Relaxed structures from a DFT study of interstitial O in amorphous In-Ga-Zn oxide (In:Ga:Zn = 1:3:6)

They can include metastable forms and reference structures, such as a clean host or a free molecule. Learned potentials proposed many of the starting structures, and made any amorphous part.

A periodic cell (Ga21In7O85Zn42), relaxed in r2SCAN:
155
Lattice="12.4726 0 0 0 12.4726 0 0 0 12.4726" pbc="T T T"
O 10.495 8.146 0.037
Zn 1.909 2.094 0.122
O 11.983 5.678 0.102
O 7.092 8.606 0.058
O 2.716 5.93 0.227
O 5.98 5.999 0.209
O 5.688 11.492 0.206
Ga 2.517 9.262 0.332
Zn 9.562 11.903 0.347
O 8.079 0.742 0.521
Ga 10.116 6.35 0.54
Ga 8.86 8.975 0.704
O 3.508 0.945 0.756
Zn 12.265 8.879 0.796
O 11.719 10.838 0.783
O 10.986 2.551 0.994
O 7.484 3.651 1.367
O 4.755 3.687 1.489
Zn 11.961 0.808 1.623
Zn 3.026 4.715 1.64
Zn 6.867 12.175 1.633
In 9.014 2.297 1.657
O 1.566 3.343 1.653
Zn 6.649 7.316 1.749
O 8.654 7.336 1.737
In 12.07 4.364 1.789
O 10.12 5.105 1.892
Zn 2.139 11.539 1.886
Ga 4.339 1.963 2.031
O 1.76 9.464 1.996
O 9.059 10.256 2.035
O 10.194 0.245 2.218
Ga 10.881 10.582 2.441
O 5.922 1.214 2.51
Ga 6.238 4.289 2.537
O 11.409 8.785 2.51
O 1.008 0.377 2.704
O 5.233 8.367 2.694
O 0.529 6.192 2.882
O 6.592 10.987 3.078
O 6.541 5.93 3.232
Zn 9.044 5.986 3.225
O 3.559 5.239 3.446
Ga 5.095 10.018 3.432
O 3.498 11 3.397
O 3.394 1.952 3.647
In 1.203 2.244 3.593
Ga 12.022 7.554 3.638
O 11.905 3.425 3.683
Zn 8.07 9.898 3.699
O 8.428 1.834 3.816
Zn 4.775 6.86 3.827
Zn 2.278 9.109 3.795
Ga 6.588 1.755 4.138
Zn 2.007 6.143 4.124
O 11.094 11.098 4.158
In 9.729 0.174 4.331
O 5.963 3.511 4.282
Zn 3.781 0.147 4.484
Zn 3.963 3.648 4.523
O 10.648 6.66 4.49
O 8.691 4.642 4.632
O 3.131 7.692 4.779
O 7.858 8.387 4.814
Zn 11.666 4.977 4.851
O 0.589 8.553 4.886
Zn 9.624 3.034 5.181
O 5.372 9.967 5.347
O 8.333 11.35 5.28
O 5.609 0.78 5.358
In 7.002 5.271 5.55
Zn 11.945 10.03 5.465
O 1.199 2.114 5.634
Zn 9.473 7.675 5.634
O 0.868 5.65 5.699
O 5.654 6.857 5.721
Zn 6.504 11.58 5.79
O 10.306 1.314 5.944
Ga 6.424 8.554 6.076
O 3.478 4.169 6.256
O 3.138 12.128 6.273
Zn 1.31 0.377 6.416
O 10.855 4.049 6.393
O 10.438 9.164 6.467
Zn 3.892 7.195 6.57
Zn 0.945 7.481 6.584
O 0.063 11.346 6.738
Zn 12.208 2.764 6.784
Zn 8.919 10.408 6.839
Ga 1.917 4.765 6.964
Zn 4.08 10.376 6.997
O 8.649 6.521 7.066
Zn 4.534 0.68 7.196
Zn 10.99 0.117 7.343
O 6.538 4.441 7.373
Zn 4.807 3.697 7.513
Zn 9.838 5.126 7.543
O 4.888 8.585 7.549
O 7.547 9.161 7.476
O 2.504 6.444 7.635
O 5.638 11.571 7.661
O 0.001 1.231 7.936
O 0.144 8.327 8.061
O 0.972 3.848 8.224
Ga 11.055 9.309 8.247
O 2.494 10.092 8.156
O 10.055 11.13 8.311
O 4.402 2.05 8.398
Ga 8.275 7.75 8.425
Zn 0.782 10.999 8.465
Zn 6.283 5.217 9.141
O 9.808 8.319 9.223
O 10.291 4.824 9.326
Ga 5.242 8.305 9.314
In 1.124 1.946 9.514
O 4.413 4.484 9.493
Zn 2.98 5.861 9.494
O 6.872 7.149 9.505
O 2.74 9.459 9.493
Ga 6.028 11.583 9.454
Zn 12.224 4.742 9.655
Zn 1.06 8.283 9.783
O 1.329 12.254 9.833
O 7.523 0.026 9.943
O 12.057 9.963 10.016
Ga 4.341 2.715 10.109
O 1.108 6.173 10.144
Zn 9.261 11.648 10.057
O 4.203 7.153 10.211
O 5.853 9.841 10.173
O 4.47 12.274 10.275
Zn 2.892 11.221 10.441
O 7.216 4.228 10.483
O 12.206 3.04 10.605
Ga 9.065 4.378 10.623
O 2.682 2.421 10.821
Zn 10.418 9.117 10.866
O 10.598 0.199 11.165
Zn 7.661 1.542 11.178
O 9.294 2.676 11.294
O 5.613 2.102 11.415
In 0.061 11.615 11.448
Zn 7.302 6.812 11.482
Ga 11.078 2.015 11.611
O 9.014 5.94 11.611
O 9.125 10.344 11.681
Ga 4.783 0.468 11.962
Ga 1.093 6.347 12.002
O 1.141 8.256 11.967
Zn 4.335 6.821 12.112
Ga 5.747 9.773 12.052
O 0.328 1.038 12.319
Zn 6.361 4.044 12.252
O 2.131 11.005 12.274
O 4.223 8.809 12.459

A periodic cell (Ga21In7O85Zn42), relaxed in HSE06:
155
Lattice="12.4726 0 0 0 12.4726 0 0 0 12.4726" pbc="T T T"
O 10.501 8.151 0.049
Zn 1.91 2.083 0.098
O 12.006 5.677 0.101
O 7.095 8.614 0.05
O 2.727 5.936 0.227
O 5.989 6.006 0.208
O 5.683 11.494 0.19
Ga 2.515 9.268 0.329
Zn 9.562 11.891 0.353
O 8.077 0.729 0.515
Ga 10.136 6.358 0.538
O 3.524 0.972 0.735
Ga 8.857 8.972 0.706
Zn 12.268 8.893 0.805
O 11.707 10.861 0.802
O 10.95 2.562 0.981
O 7.501 3.631 1.387
O 4.765 3.689 1.503
Zn 11.938 0.809 1.617
O 1.569 3.34 1.632
Zn 3.029 4.713 1.639
Zn 6.841 12.172 1.626
In 9.001 2.248 1.678
O 8.646 7.342 1.732
In 12.075 4.361 1.772
Zn 6.647 7.309 1.75
O 10.159 5.147 1.902
Zn 2.097 11.514 1.905
Ga 4.339 1.968 2.027
O 1.759 9.461 1.993
O 9.064 10.257 2.033
O 10.166 0.282 2.241
O 5.916 1.215 2.509
Ga 6.248 4.276 2.546
O 11.417 8.785 2.519
Ga 10.875 10.563 2.452
O 0.992 0.385 2.694
O 5.229 8.364 2.697
O 0.531 6.199 2.89
O 6.577 10.977 3.071
O 6.532 5.917 3.233
Zn 9.055 5.987 3.225
Ga 5.091 10.008 3.44
O 3.489 10.979 3.415
O 3.546 5.235 3.453
O 3.389 1.946 3.635
In 1.208 2.242 3.571
Ga 12.022 7.55 3.644
O 11.944 3.436 3.654
Zn 8.062 9.909 3.701
O 8.412 1.826 3.833
Zn 4.768 6.855 3.823
Zn 2.269 9.121 3.806
Ga 6.576 1.75 4.137
Zn 2.002 6.147 4.132
O 11.086 11.108 4.153
In 9.719 0.172 4.342
O 5.958 3.503 4.284
Zn 3.776 0.141 4.487
Zn 3.961 3.648 4.52
O 10.652 6.662 4.497
O 8.675 4.646 4.64
Zn 11.672 4.97 4.835
O 3.125 7.695 4.778
O 7.865 8.391 4.814
O 0.582 8.559 4.888
Zn 9.582 3.026 5.211
O 5.606 0.77 5.349
O 5.378 9.959 5.349
O 8.329 11.349 5.283
In 6.993 5.277 5.54
Zn 11.936 10.04 5.469
O 1.174 2.089 5.599
Zn 9.475 7.675 5.641
O 0.865 5.65 5.71
O 5.66 6.86 5.715
Zn 6.499 11.576 5.792
O 10.264 1.299 5.957
Ga 6.433 8.55 6.068
O 3.454 4.103 6.267
O 3.138 12.138 6.282
Zn 1.303 0.372 6.406
O 10.852 4.037 6.372
O 10.438 9.168 6.471
Zn 3.895 7.218 6.562
Zn 0.934 7.479 6.589
O 0.057 11.348 6.748
Zn 12.219 2.764 6.772
Zn 8.916 10.401 6.842
Ga 1.92 4.766 6.965
Zn 4.088 10.378 7.019
O 8.672 6.522 7.073
Zn 4.541 0.679 7.19
Zn 10.99 0.124 7.352
O 6.537 4.468 7.359
Zn 4.815 3.7 7.51
Zn 9.856 5.117 7.538
O 7.549 9.146 7.471
O 2.518 6.435 7.622
O 4.895 8.584 7.556
O 5.64 11.564 7.665
O 0.006 1.237 7.932
O 0.143 8.35 8.062
O 0.967 3.849 8.216
Ga 11.047 9.315 8.248
O 2.497 10.091 8.181
O 10.055 11.125 8.313
O 4.541 2.037 8.408
Ga 8.286 7.745 8.421
Zn 0.78 10.99 8.473
Zn 6.283 5.214 9.14
O 9.809 8.323 9.221
O 10.3 4.839 9.324
Ga 5.277 8.3 9.311
In 1.098 1.944 9.517
O 4.408 4.476 9.479
Zn 2.995 5.878 9.487
O 6.891 7.152 9.504
O 2.715 9.486 9.496
Ga 6.021 11.585 9.455
Zn 12.234 4.742 9.66
Zn 1.049 8.293 9.792
O 1.302 12.26 9.841
O 7.52 0.016 9.936
O 12.051 9.968 10.03
Ga 4.35 2.709 10.095
O 1.12 6.183 10.148
Zn 9.259 11.643 10.061
O 4.233 7.154 10.204
O 5.853 9.844 10.171
O 4.467 12.269 10.28
O 7.228 4.264 10.495
Zn 2.871 11.244 10.454
O 12.2 3.034 10.606
Ga 9.076 4.384 10.615
O 2.682 2.401 10.779
Zn 10.417 9.106 10.869
O 10.593 0.197 11.174
Zn 7.667 1.534 11.165
O 9.294 2.67 11.239
O 5.618 2.108 11.408
Zn 7.322 6.806 11.487
In 0.046 11.623 11.454
Ga 11.061 2.017 11.609
O 9.038 5.935 11.617
O 9.13 10.335 11.681
Ga 4.794 0.479 11.952
Ga 1.109 6.352 12.003
O 1.142 8.256 11.978
Ga 5.746 9.773 12.046
Zn 4.342 6.831 12.108
O 0.313 1.041 12.319
Zn 6.387 4.054 12.266
O 2.109 11.004 12.281
O 4.219 8.822 12.458

A periodic cell (Ga21In7O84Zn42), relaxed in r2SCAN:
154
Lattice="12.4726 0 0 0 12.4726 0 0 0 12.4726" pbc="T T T"
O 5.847 6.008 0.036
Zn 1.898 2.104 0.108
O 11.931 5.707 0.102
O 2.668 5.84 0.082
O 7.06 8.582 0.071
O 5.713 11.5 0.217
Ga 2.482 9.34 0.289
Zn 9.563 11.944 0.311
Ga 10.049 6.309 0.488
O 8.122 0.83 0.575
Zn 12.154 8.883 0.619
Ga 8.835 8.975 0.681
O 11.707 10.823 0.662
O 3.46 0.878 0.815
O 11.064 2.49 1.028
O 7.361 3.734 1.283
In 9.031 2.583 1.494
O 4.661 3.659 1.476
Zn 12.003 0.734 1.574
Zn 2.978 4.736 1.585
Zn 6.911 12.237 1.644
O 1.542 3.335 1.651
Zn 6.613 7.342 1.73
O 8.648 7.259 1.687
In 12.06 4.36 1.765
O 10.01 4.933 1.78
O 1.902 9.684 1.996
O 9.046 10.195 2.028
Zn 2.269 11.642 1.99
Ga 4.291 1.945 2.073
O 10.287 0.075 2.181
O 11.444 8.815 2.383
Ga 10.878 10.613 2.377
O 5.897 1.238 2.522
Ga 6.129 4.299 2.495
O 1.011 0.397 2.727
O 5.238 8.438 2.704
O 0.481 6.174 2.882
O 6.64 11.043 3.083
O 6.438 5.952 3.154
Zn 9.06 5.968 3.166
O 3.515 5.264 3.4
Ga 12.001 7.609 3.545
Ga 5.144 10.089 3.466
O 3.57 11.1 3.496
In 1.175 2.257 3.607
O 8.454 1.873 3.738
O 3.38 1.974 3.706
O 11.883 3.463 3.691
Zn 8.106 9.932 3.719
Zn 4.736 6.91 3.794
Zn 2.319 9.171 3.769
Ga 6.617 1.785 4.124
Zn 1.981 6.17 4.095
O 10.965 10.98 4.165
In 9.724 0.174 4.27
O 5.937 3.539 4.26
O 10.63 6.705 4.41
Zn 3.922 3.699 4.529
Zn 3.814 0.197 4.621
O 8.682 4.668 4.571
Zn 11.666 5.047 4.818
O 3.095 7.711 4.77
O 7.878 8.4 4.819
O 0.569 8.618 4.772
Zn 9.684 3.045 5.059
O 8.337 11.374 5.298
O 5.658 0.831 5.404
O 5.407 9.998 5.363
In 6.985 5.28 5.484
Zn 11.944 10.08 5.479
O 1.249 2.141 5.647
Zn 9.484 7.676 5.636
O 0.847 5.736 5.713
O 5.654 6.872 5.685
O 10.387 1.322 5.846
Zn 6.514 11.59 5.829
Ga 6.422 8.574 6.058
O 3.483 4.392 6.24
O 10.847 4.089 6.335
Zn 0.837 7.574 6.436
O 3.161 12.115 6.418
Zn 1.329 0.419 6.51
Zn 3.894 7.153 6.533
O 10.505 9.109 6.526
Zn 12.187 2.786 6.708
Zn 8.95 10.373 6.811
O 0.148 11.332 6.763
Ga 1.887 4.872 6.997
O 8.627 6.502 7.058
Zn 4.008 10.39 7.221
Zn 11.022 0.103 7.312
Zn 4.613 0.688 7.265
O 6.512 4.417 7.3
Zn 4.761 3.733 7.477
Zn 9.811 5.099 7.523
O 4.865 8.584 7.518
O 7.541 9.152 7.478
O 2.505 6.538 7.718
O 5.658 11.566 7.716
O 12.42 1.302 7.893
O 0.364 8.524 7.995
O 0.993 3.869 8.207
O 10.013 11.174 8.248
Ga 11.118 9.311 8.309
O 4.304 2.118 8.367
Ga 8.268 7.743 8.412
Zn 0.945 10.725 8.414
O 2.724 9.931 8.759
Zn 6.385 5.138 9.076
Zn 1.976 8.053 9.117
O 9.82 8.269 9.201
O 10.278 4.745 9.294
Ga 5.23 8.293 9.282
In 1.108 1.928 9.483
O 6.793 7.121 9.476
Ga 6.067 11.585 9.506
O 4.495 4.487 9.575
Zn 12.216 4.718 9.627
Zn 2.967 5.604 9.649
O 1.307 12.267 9.673
O 7.54 0.064 9.975
O 11.889 10.06 9.952
Zn 9.298 11.694 10.005
Ga 4.343 2.674 10.117
O 1.133 6.086 10.099
O 3.817 7.404 10.069
O 5.818 9.824 10.186
Zn 2.915 11.243 10.222
O 4.503 12.326 10.27
O 7.237 4.08 10.407
O 12.212 3.038 10.599
Ga 9.064 4.341 10.607
O 2.669 2.439 10.809
Zn 10.352 9.178 10.838
O 10.591 0.236 11.133
Zn 7.653 1.558 11.229
In 0.093 11.603 11.335
O 5.571 2.094 11.456
O 9.314 2.729 11.47
O 8.946 5.921 11.545
Zn 7.267 6.831 11.473
Ga 11.123 1.997 11.625
O 9.051 10.38 11.675
Ga 1.031 6.396 11.928
Ga 4.739 0.439 11.996
Zn 4.206 6.882 12.007
O 2.155 10.984 12.012
O 1.148 8.241 12.069
Ga 5.721 9.773 12.077
Zn 6.258 4.066 12.157
O 0.357 1.01 12.268
O 10.396 8.113 12.43
O 4.199 8.811 12.46

A periodic cell (Ga21In7O85Zn42, charge -1, net moment 1 μB), relaxed in r2SCAN:
155
Lattice="12.4726 0 0 0 12.4726 0 0 0 12.4726" pbc="T T T"
O 7.027 8.606 0.048
O 4.156 8.783 0
O 5.875 6.015 0.057
Zn 1.879 2.053 0.164
O 11.904 5.705 0.186
O 2.65 5.836 0.169
O 5.689 11.497 0.209
Zn 9.592 11.907 0.343
O 8.155 0.828 0.52
Ga 9.991 6.254 0.502
Zn 12.055 8.851 0.494
Ga 2.486 9.332 0.482
O 11.68 10.785 0.634
Ga 8.792 8.949 0.689
O 3.477 0.897 0.83
O 11.062 2.454 1.031
O 7.343 3.739 1.293
In 9.028 2.618 1.401
O 4.661 3.679 1.491
Zn 12.011 0.698 1.59
Zn 2.956 4.691 1.631
Zn 6.931 12.269 1.588
O 1.488 3.318 1.706
O 8.599 7.239 1.659
Zn 6.537 7.333 1.656
In 11.997 4.304 1.805
O 9.952 4.883 1.801
O 9.14 10.122 2.033
Zn 2.346 11.66 1.996
Ga 4.35 1.946 2.063
O 10.318 0.009 2.204
O 2.025 9.655 2.228
O 11.569 8.742 2.337
Ga 10.96 10.536 2.38
O 5.972 1.278 2.521
Ga 6.132 4.337 2.506
O 1.027 0.386 2.737
O 5.252 8.483 2.706
O 0.441 6.015 2.944
O 6.772 11.052 3.01
O 6.365 6.01 3.126
Zn 8.98 6.027 3.153
O 3.815 11.372 3.338
O 3.515 5.253 3.422
Ga 5.212 10.179 3.352
Ga 11.986 7.508 3.531
In 1.17 2.24 3.619
O 3.39 2.022 3.665
O 11.705 3.342 3.727
Zn 8.17 9.924 3.708
O 8.557 1.856 3.751
Zn 4.732 6.938 3.789
Ga 6.714 1.839 4.112
Zn 2.219 9.208 4.078
Zn 1.951 6.074 4.153
O 11.101 10.918 4.154
In 9.858 0.133 4.294
O 5.979 3.561 4.251
O 10.577 6.643 4.368
Zn 3.993 3.692 4.516
O 8.562 4.697 4.464
Zn 3.927 0.332 4.589
Zn 9.717 3.152 4.744
Zn 11.64 5.012 4.833
O 3.109 7.567 4.753
O 7.959 8.368 4.768
O 0.469 8.364 4.875
O 5.586 10.047 5.26
O 8.45 11.35 5.303
O 5.789 0.893 5.412
Zn 12.042 10.004 5.49
In 7.012 5.328 5.584
Zn 9.566 7.691 5.646
O 1.207 2.251 5.656
O 0.817 5.528 5.729
O 5.675 6.932 5.73
Zn 6.656 11.674 5.827
O 10.548 1.116 5.941
Ga 6.526 8.585 6.001
O 2.481 9.757 5.958
O 10.697 3.992 6.264
O 3.509 4.147 6.257
O 3.244 12.358 6.373
Zn 11.904 2.523 6.474
O 10.546 9.14 6.532
Zn 1.408 0.511 6.59
Zn 3.899 7.243 6.591
Zn 0.966 7.387 6.572
Zn 4.174 10.459 6.632
Zn 9.012 10.364 6.85
O 0.311 11.29 6.771
Ga 1.902 4.628 6.944
O 8.647 6.481 6.971
Zn 4.728 0.775 7.291
O 6.55 4.416 7.36
O 7.587 9.135 7.438
Zn 9.737 5.02 7.508
O 4.731 8.743 7.515
Zn 11.223 12.429 7.454
Zn 4.799 3.748 7.568
O 2.483 6.394 7.556
Zn 1.554 10.152 7.708
O 5.696 11.596 7.651
O 0.027 1.349 7.886
O 0.354 8.518 8.009
Ga 11.148 9.336 8.34
Ga 8.243 7.681 8.39
O 10.118 11.092 8.363
O 4.36 2.12 8.463
O 1.254 3.954 8.495
O 9.835 8.228 9.124
Zn 6.326 5.175 9.161
O 10.261 4.716 9.27
Ga 4.325 8.759 9.292
O 2.619 9.666 9.3
Zn 2.821 5.758 9.435
In 1.149 1.965 9.525
O 7.019 6.941 9.5
Ga 5.982 11.573 9.475
O 4.428 4.534 9.587
Zn 12.206 4.725 9.646
O 1.259 12.314 9.732
Zn 1.042 8.372 9.927
O 7.477 0.039 9.961
O 3.896 7.23 10.121
Zn 9.223 11.684 10.056
Ga 4.319 2.757 10.183
O 0.957 6.266 10.166
O 11.947 9.742 10.165
O 5.622 9.845 10.162
O 4.433 12.323 10.266
O 7.218 3.927 10.395
Zn 2.78 11.339 10.353
O 12.204 3.047 10.626
Ga 9.031 4.31 10.576
Zn 10.175 9.079 10.796
O 2.68 2.429 10.909
O 10.588 0.199 11.113
Zn 7.599 1.605 11.171
In 0.059 11.568 11.3
Zn 7.245 6.871 11.403
O 5.556 2.088 11.492
O 9.334 2.712 11.467
Ga 11.135 1.965 11.623
O 8.893 5.831 11.587
O 9.014 10.366 11.676
Ga 4.72 0.442 11.98
Ga 1.023 6.336 12.024
Zn 4.211 6.819 11.975
Ga 5.656 9.767 12.046
O 1.18 8.238 12.092
Zn 6.285 4.094 12.156
O 2.125 10.995 12.226
O 0.329 0.978 12.287
O 10.328 8.055 12.412

A periodic cell (Ga21In7O85Zn42, charge -1, net moment 1 μB), relaxed in HSE06:
155
Lattice="12.4726 0 0 0 12.4726 0 0 0 12.4726" pbc="T T T"
O 7.032 8.62 0.04
Zn 1.882 2.044 0.137
O 5.884 6.029 0.059
O 11.921 5.709 0.199
O 2.651 5.839 0.181
O 5.69 11.503 0.201
Zn 9.59 11.893 0.352
O 8.159 0.823 0.521
Ga 10.002 6.258 0.5
Zn 12.058 8.855 0.522
Ga 2.485 9.335 0.468
O 11.68 10.79 0.643
Ga 8.794 8.949 0.681
O 3.488 0.922 0.814
O 11.04 2.462 1.023
O 7.35 3.738 1.312
In 9.017 2.611 1.367
O 4.672 3.685 1.489
Zn 11.999 0.701 1.583
Zn 2.951 4.688 1.645
O 8.595 7.248 1.647
Zn 6.913 12.278 1.588
O 1.474 3.313 1.687
Zn 6.538 7.332 1.664
In 11.995 4.308 1.803
O 9.967 4.904 1.798
O 9.15 10.13 2.013
Zn 2.329 11.646 1.998
Ga 4.35 1.959 2.056
O 10.318 0.01 2.222
O 2.023 9.643 2.209
O 11.577 8.752 2.364
Ga 10.961 10.542 2.388
O 5.967 1.286 2.518
Ga 6.129 4.339 2.516
O 1.021 0.39 2.722
O 5.252 8.49 2.706
O 0.444 6.016 2.967
O 6.772 11.056 3.013
O 6.346 6.006 3.134
Zn 9 6.047 3.147
Ga 5.219 10.18 3.347
O 3.816 11.359 3.329
O 3.497 5.231 3.434
Ga 11.999 7.51 3.546
O 3.385 2.018 3.649
In 1.173 2.238 3.586
O 11.713 3.345 3.705
Zn 8.192 9.95 3.696
O 8.553 1.847 3.77
Zn 4.71 6.951 3.792
Zn 2.22 9.152 4.037
Ga 6.712 1.841 4.105
Zn 1.958 6.074 4.179
O 11.099 10.925 4.157
In 9.862 0.136 4.303
O 5.979 3.554 4.253
O 10.597 6.643 4.374
Zn 3.987 3.689 4.52
O 8.547 4.723 4.455
Zn 3.919 0.328 4.571
Zn 9.695 3.178 4.715
O 8.008 8.362 4.719
Zn 11.662 5.002 4.824
O 3.1 7.576 4.798
O 0.483 8.373 4.89
O 5.604 10.033 5.257
O 8.461 11.344 5.304
O 5.79 0.881 5.391
Zn 12.035 10.008 5.497
O 1.173 2.215 5.606
In 7.008 5.334 5.572
O 5.704 6.95 5.74
Zn 9.585 7.679 5.656
O 0.818 5.519 5.756
Zn 6.666 11.675 5.809
Ga 6.589 8.576 5.922
O 2.482 9.875 5.943
O 10.529 1.089 5.957
O 10.686 3.98 6.237
O 3.48 4.043 6.282
Zn 11.884 2.493 6.441
O 3.246 12.358 6.367
O 10.549 9.137 6.539
Zn 1.398 0.511 6.561
Zn 3.924 7.242 6.598
Zn 0.967 7.367 6.589
Zn 4.238 10.471 6.671
O 0.31 11.29 6.776
Zn 9.015 10.358 6.858
Ga 1.908 4.621 6.962
O 8.664 6.477 6.971
Zn 4.736 0.78 7.248
O 6.554 4.454 7.347
O 7.583 9.109 7.4
Zn 9.732 4.991 7.498
Zn 11.226 12.427 7.465
Zn 4.817 3.75 7.57
O 2.507 6.369 7.555
O 4.637 8.762 7.553
O 5.714 11.601 7.65
Zn 1.512 10.204 7.801
O 0.036 1.353 7.876
O 0.358 8.525 8.008
Ga 11.141 9.332 8.343
Ga 8.238 7.672 8.377
O 10.115 11.083 8.369
O 4.578 2.099 8.486
O 1.238 3.944 8.497
O 9.821 8.235 9.117
Zn 6.323 5.178 9.163
O 10.252 4.71 9.265
Ga 4.284 8.775 9.329
Zn 2.826 5.765 9.443
O 2.588 9.683 9.355
In 1.113 1.958 9.526
O 7.031 6.94 9.502
Ga 5.967 11.587 9.475
O 4.417 4.522 9.574
Zn 12.203 4.718 9.645
O 1.226 12.307 9.745
Zn 1.022 8.367 9.944
O 7.47 0.029 9.963
O 3.889 7.233 10.14
Zn 9.216 11.673 10.062
Ga 4.333 2.744 10.169
O 0.955 6.265 10.177
O 11.941 9.741 10.163
O 5.601 9.86 10.163
O 4.424 12.325 10.277
O 7.217 3.952 10.408
Zn 2.761 11.368 10.39
O 12.187 3.038 10.626
Ga 9.029 4.315 10.575
Zn 10.182 9.055 10.797
O 2.682 2.395 10.86
O 10.579 0.198 11.121
Zn 7.593 1.597 11.162
In 0.037 11.571 11.311
Zn 7.259 6.873 11.406
O 5.559 2.094 11.497
O 9.323 2.713 11.459
Ga 11.121 1.962 11.624
O 8.915 5.835 11.584
O 9.027 10.354 11.668
Ga 4.73 0.454 11.98
Ga 1.032 6.338 12.031
Zn 4.211 6.826 11.994
Ga 5.661 9.774 12.042
O 1.175 8.238 12.104
Zn 6.287 4.104 12.174
O 2.109 11.004 12.248
O 0.316 0.982 12.282
O 10.339 8.055 12.424
O 4.157 8.801 12.468

A periodic cell (Ga21In7O85Zn42, charge -2), relaxed in r2SCAN:
155
Lattice="12.4726 0 0 0 12.4726 0 0 0 12.4726" pbc="T T T"
O 7.041 8.609 0.047
O 4.15 8.788 0.005
Zn 1.896 2.033 0.103
O 5.881 6.029 0.085
O 11.907 5.693 0.156
O 2.655 5.822 0.16
O 5.687 11.491 0.224
Zn 9.599 11.91 0.342
O 8.159 0.823 0.526
Ga 10.004 6.256 0.5
Zn 12.066 8.868 0.51
Ga 2.482 9.334 0.506
O 11.671 10.803 0.646
Ga 8.799 8.947 0.703
O 3.469 0.896 0.809
O 11.033 2.445 1.01
O 7.357 3.76 1.327
In 9.011 2.598 1.445
O 4.689 3.66 1.417
Zn 12.001 0.689 1.56
O 1.475 3.285 1.646
Zn 2.958 4.648 1.603
Zn 6.932 12.265 1.592
O 8.614 7.232 1.671
Zn 6.562 7.326 1.663
In 12 4.29 1.779
O 9.965 4.883 1.792
Ga 4.344 1.946 2.039
Zn 2.324 11.63 2.046
O 9.125 10.115 2.059
O 10.305 0.016 2.208
O 11.562 8.754 2.347
O 2.026 9.645 2.256
Ga 10.944 10.543 2.393
O 5.971 1.287 2.497
Ga 6.098 4.329 2.518
O 1 0.365 2.719
O 5.323 8.516 2.683
O 0.415 6.009 2.914
O 6.365 5.998 3.139
O 6.776 11.098 3.051
Zn 9.007 5.996 3.155
O 3.499 5.096 3.398
Ga 5.227 10.188 3.371
O 3.808 11.359 3.363
Ga 11.995 7.51 3.53
O 3.377 1.992 3.632
In 1.168 2.228 3.58
O 8.547 1.869 3.731
O 11.722 3.347 3.703
Zn 8.143 9.923 3.737
Zn 4.765 6.964 3.774
Ga 6.7 1.835 4.099
Zn 1.963 6.009 4.075
Zn 2.246 9.199 4.155
O 11.089 10.937 4.165
In 9.839 0.143 4.297
O 5.962 3.548 4.252
O 10.582 6.647 4.369
O 8.561 4.698 4.492
Zn 3.923 0.338 4.594
Zn 3.974 3.643 4.565
O 3.101 7.484 4.571
Zn 9.69 3.134 4.811
Zn 11.662 5.008 4.817
O 7.934 8.397 4.828
O 0.454 8.377 4.875
O 5.571 10.065 5.277
O 8.438 11.377 5.326
O 5.777 0.896 5.396
Zn 12.034 10.007 5.493
O 1.144 2.143 5.604
In 7 5.413 5.557
Zn 9.563 7.706 5.638
O 0.85 5.524 5.705
O 5.637 6.978 5.72
O 10.479 1.179 5.936
Zn 6.637 11.687 5.852
Ga 6.48 8.609 6.088
O 2.548 9.536 6.116
O 3.451 3.876 6.344
O 10.716 4.02 6.268
Zn 3.737 7.546 6.45
O 3.225 12.397 6.381
Zn 11.914 2.541 6.473
O 10.539 9.149 6.536
Zn 1.352 0.456 6.569
Zn 0.988 7.416 6.55
Zn 4.137 10.487 6.652
O 0.251 11.279 6.8
Zn 9.008 10.371 6.851
Ga 1.933 4.668 6.953
O 8.662 6.515 6.979
Zn 4.658 0.8 7.293
O 6.592 4.508 7.351
Zn 11.176 12.448 7.442
Zn 4.883 3.746 7.547
Zn 9.724 5.035 7.501
O 2.535 6.408 7.514
O 4.83 8.753 7.537
O 7.6 9.168 7.484
Zn 1.564 10.125 7.685
O 5.66 11.601 7.651
O 12.451 1.355 7.893
O 0.336 8.492 8.026
Ga 11.155 9.349 8.338
Ga 8.26 7.7 8.405
O 10.105 11.095 8.374
O 4.891 2.1 8.537
O 1.198 3.954 8.456
O 9.856 8.233 9.14
Zn 6.289 5.229 9.159
O 10.243 4.716 9.266
Ga 4.362 8.754 9.295
O 2.635 9.63 9.323
Zn 2.853 5.804 9.406
In 1.113 1.969 9.512
O 4.398 4.524 9.54
O 7.031 6.972 9.515
Ga 5.967 11.589 9.464
Zn 12.198 4.736 9.626
O 1.266 12.319 9.725
Zn 1.048 8.381 9.926
O 7.472 0.022 9.977
O 3.971 7.214 10.128
Zn 9.213 11.671 10.06
Ga 4.385 2.748 10.163
O 0.982 6.27 10.153
O 11.955 9.754 10.177
O 5.631 9.86 10.177
Zn 2.772 11.313 10.35
O 4.415 12.315 10.271
O 7.175 3.998 10.418
O 12.198 3.065 10.636
Ga 9.001 4.322 10.569
O 2.717 2.395 10.83
Zn 10.19 9.081 10.808
O 10.58 0.2 11.106
Zn 7.591 1.588 11.179
In 0.061 11.571 11.293
O 9.304 2.708 11.429
Zn 7.247 6.865 11.414
O 5.578 2.073 11.52
Ga 11.106 1.974 11.605
O 8.908 5.845 11.584
O 9.026 10.363 11.692
Ga 4.722 0.432 11.979
Ga 1.031 6.332 12.013
Zn 4.214 6.826 11.998
O 1.18 8.231 12.109
Ga 5.661 9.762 12.056
Zn 6.274 4.088 12.197
O 2.103 10.98 12.22
O 0.322 0.986 12.26
O 10.341 8.061 12.428
